Relaxed surfaces of Si (Fd-3m)

Miller indices refer to the conventional cell with roughly a = 5.4 Å. A slab's termination, or an adsorbate's site, needn't be the most stable one. Unless it was free, the lattice is the bulk crystal's, which may come from another functional.

A (310) slab (Si60), relaxed in r2SCAN+rVV10:
60
Lattice="10.1688 0 0 4.3581 9.1876 0 0 0 26.6113" pbc="T T F"
Si 7.64 1.802 7.081
Si 1.954 1.552 7.583
Si 8.348 5.557 7.704
Si 9.842 0.941 7.861
Si 6.198 0.347 8.084
Si 2.45 3.78 8.124
Si 3.86 7.85 8.325
Si 7.065 3.665 8.439
Si 3.84 0.229 8.568
Si 10.606 4.882 8.599
Si 4.663 3.794 9.324
Si 7.671 7.205 9.321
Si 11.973 8.288 9.444
Si 10.637 2.625 9.501
Si 5.415 7.479 10.102
Si 8.305 2.854 10.325
Si 4.056 1.745 10.368
Si 11.166 6.32 10.372
Si 4.71 5.431 11.055
Si 7.626 0.757 11.163
Si 9.003 6.619 11.19
Si 1.879 1.938 11.253
Si 5.473 9.007 11.926
Si 8.325 4.51 12.006
Si 12.716 5.618 12.005
Si 5.475 1.031 12.088
Si 9.12 0.078 12.846
Si 6.125 4.723 12.843
Si 1.843 3.573 12.917
Si 9.074 8.158 12.931
Si 9.811 3.786 13.68
Si 6.873 8.371 13.695
Si 5.406 2.679 13.766
Si 12.76 7.221 13.769
Si 9.052 1.725 14.523
Si 6.169 6.326 14.607
Si 10.56 7.434 14.605
Si 3.243 2.937 14.686
Si 2.48 0.819 15.358
Si 6.901 1.999 15.449
Si 9.882 5.325 15.421
Si 4.006 6.513 15.556
Si 10.471 1.011 16.243
Si 7.719 5.624 16.239
Si 10.579 9.09 16.287
Si 3.301 4.465 16.51
Si 3.89 0.131 17.111
Si 6.912 3.656 17.167
Si 11.214 4.739 17.29
Si 4.053 8.15 17.287
Si 10.686 2.527 18.043
Si 8.279 7.062 18.012
Si 11.82 8.279 18.172
Si 4.856 4.094 18.286
Si 8.328 2.409 18.528
Si 6.266 8.164 18.487
Si 4.685 1.815 18.751
Si 10.537 6.387 18.907
Si 2.404 1.204 19.028
Si 6.887 0.954 19.53

A (531) slab (Si60), relaxed in r2SCAN+rVV10 with the first 24 atoms held:
60
Lattice="6.6571 0 0 2.219 13.1279 0 0 0 27.5014" pbc="T T F"
Si 3.329 0.563 11.454
Si 4.438 7.127 11.454
Si 5.548 1.313 11.683
Si 6.657 7.877 11.683
Si 5.548 3.563 12.373
Si 6.657 10.127 12.373
Si 1.11 4.313 12.602
Si 2.219 10.877 12.602
Si 0 0 13.291
Si 1.11 6.564 13.291
Si 2.219 0.75 13.521
Si 3.329 7.314 13.521
Si 2.219 3.001 14.21
Si 3.329 9.565 14.21
Si 4.438 3.751 14.44
Si 5.548 10.315 14.44
Si 4.438 6.001 15.129
Si 5.548 12.565 15.129
Si 5.548 0.188 15.359
Si 6.657 6.751 15.359
Si 5.548 2.438 16.048
Si 6.657 9.002 16.048
Si 1.11 3.188 16.277
Si 2.219 9.752 16.277
Si 2.328 4.483 6.915
Si 4.123 8.279 7.511
Si 3.056 2.115 7.62
Si 4.019 5.895 7.645
Si 4.669 12.907 8.042
Si 5.209 2.421 8.388
Si 6.18 8.991 8.382
Si 6.568 11.354 8.562
Si 5.631 4.66 8.722
Si 2.414 12.071 8.762
Si 1.208 5.374 8.853
Si 6.628 1.091 9.625
Si 7.772 7.683 9.555
Si 3.357 8.454 9.784
Si 2.201 1.872 9.86
Si 3.328 10.718 10.496
Si 2.219 4.141 10.567
Si 5.581 11.445 10.749
Si 4.435 4.877 10.78
Si 1.062 5.442 17
Si 2.195 11.979 16.96
Si 3.307 6.171 17.245
Si 4.413 12.771 17.187
Si 2.353 1.867 17.854
Si 3.171 8.464 17.977
Si 5.413 9.146 18.107
Si 4.595 2.543 18.199
Si 5.858 11.386 18.341
Si 4.25 4.791 18.95
Si 7.937 11.874 19.148
Si 6.729 5.605 19.178
Si 7.047 8.005 19.264
Si 0.923 2.547 19.53
Si 5.656 1.232 19.944
Si 2.053 9.49 19.869
Si 1.914 4.489 20.34

A (221) slab (Si30), relaxed in r2SCAN+rVV10:
30
Lattice="3.8435 0 0 0 11.5304 0 0 0 26.8557" pbc="T T F"
Si 2.883 4.001 7.415
Si 2.883 10.881 7.362
Si 0.961 0.622 7.613
Si 0.961 2.85 8.094
Si 2.883 5.701 9.002
Si 0.961 6.962 9.132
Si 2.883 10.218 9.598
Si 0.961 9.007 10.152
Si 0.961 1.892 10.345
Si 2.883 0.639 10.904
Si 2.883 5.141 11.362
Si 0.961 3.825 11.751
Si 0.961 8.307 12.394
Si 2.883 7.019 12.808
Si 2.883 11.519 13.164
Si 0.961 10.26 13.692
Si 0.961 3.23 14.047
Si 2.883 1.942 14.462
Si 2.883 6.424 15.104
Si 0.961 5.108 15.493
Si 0.961 9.61 15.951
Si 2.883 8.357 16.51
Si 2.883 1.242 16.704
Si 0.961 0.032 17.257
Si 2.883 3.287 17.724
Si 0.961 4.548 17.854
Si 2.883 7.399 18.761
Si 2.883 9.628 19.243
Si 0.961 6.249 19.441
Si 0.961 10.899 19.493

A (511) slab (Si60), relaxed in r2SCAN+rVV10 with the first 26 atoms held:
60
Lattice="7.6869 0 0 -1.9217 9.9856 0 0 0 29.4108" pbc="T T F"
Si 2.883 0.925 11.306
Si 6.726 0.925 11.306
Si 0.961 8.691 12.09
Si 4.804 8.691 12.09
Si 2.883 4.623 12.352
Si 6.726 4.623 12.352
Si 2.883 2.404 13.136
Si 6.726 2.404 13.136
Si -0.961 8.321 13.398
Si 2.883 8.321 13.398
Si -0.961 6.102 14.182
Si 2.883 6.102 14.182
Si 0.961 2.034 14.444
Si 4.804 2.034 14.444
Si -0.961 9.801 15.228
Si 2.883 9.801 15.228
Si 0.961 5.732 15.49
Si 4.804 5.732 15.49
Si 0.961 3.513 16.275
Si 4.804 3.513 16.275
Si 0.961 9.431 16.536
Si 4.804 9.431 16.536
Si 0.961 7.212 17.321
Si 4.804 7.212 17.321
Si 2.883 3.144 17.582
Si 6.726 3.144 17.582
Si 6.657 1.164 6.596
Si 3.585 6.047 7.113
Si 5.839 5.669 7.63
Si 6.673 3.45 7.79
Si 2.947 4.209 8.261
Si -1.713 9.852 8.28
Si 3.58 9.878 8.294
Si -1.031 7.59 8.815
Si 2.986 7.631 8.816
Si 0.909 3.518 9.179
Si 4.836 3.409 9.309
Si 0.951 1.293 10.001
Si 4.814 1.232 10.065
Si 0.975 7.285 10.11
Si 4.8 7.21 10.263
Si 0.952 5.054 10.999
Si 4.8 4.996 11.068
Si 2.854 0.907 18.35
Si 6.732 0.907 18.476
Si 2.896 6.898 18.537
Si -0.959 6.835 18.668
Si 2.867 4.708 19.288
Si 6.582 4.621 19.474
Si 4.71 0.658 19.732
Si 1.032 0.497 19.83
Si 2.916 8.361 20.366
Si 0.943 4.575 20.633
Si -0.721 8.128 20.685
Si 4.58 4.426 20.863
Si 1.899 2.406 21.006
Si 4.805 7.55 21.416
Si 4.124 2.162 21.506
Si 1.377 6.875 21.458
Si 3.631 5.948 22.548

A (331) slab (Si26), relaxed in r2SCAN+rVV10:
26
Lattice="3.8435 0 0 1.9217 8.3766 0 0 0 28.9955" pbc="T T F"
Si 4.805 7.506 7.101
Si 0.961 0.379 7.488
Si 2.883 3.795 8.133
Si 0.961 2.526 8.343
Si 4.805 6.808 9.36
Si 2.883 5.504 9.696
Si 0.961 1.54 10.566
Si 2.883 0.212 10.897
Si 2.883 4.622 11.868
Si 0.961 3.301 12.145
Si 4.804 7.723 13.099
Si 2.883 6.396 13.409
Si 0.961 2.419 14.333
Si 2.883 1.108 14.663
Si 2.882 5.507 15.586
Si 0.961 4.18 15.897
Si 2.882 0.226 16.85
Si 2.882 7.281 17.128
Si 0.961 3.315 18.098
Si 2.882 1.987 18.43
Si 2.882 6.4 19.299
Si 4.804 5.096 19.636
Si 2.882 1.001 20.653
Si 2.882 8.109 20.863
Si 2.882 3.148 21.507
Si 4.804 4.397 21.894

A (311) slab (Si20), relaxed in r2SCAN+rVV10:
20
Lattice="3.8435 0 0 -1.9217 6.3737 0 0 0 29.6988" pbc="T T F"
Si 2.886 1.16 7.745
Si -0.958 6.179 7.944
Si -0.96 3.572 8.383
Si 0.962 3.207 9.716
Si 0.96 0.869 10.135
Si 2.881 0.291 11.385
Si 0.962 4.352 11.768
Si -0.96 3.76 12.992
Si 2.882 1.449 13.432
Si 0.96 0.871 14.659
Si -0.96 4.923 15.039
Si 0.961 4.345 16.267
Si 0.96 2.034 16.707
Si 2.882 1.442 17.93
Si 0.962 5.504 18.314
Si -0.96 4.926 19.564
Si 2.882 2.588 19.983
Si 0.96 2.222 21.316
Si -0.964 5.988 21.755
Si 0.957 4.635 21.954
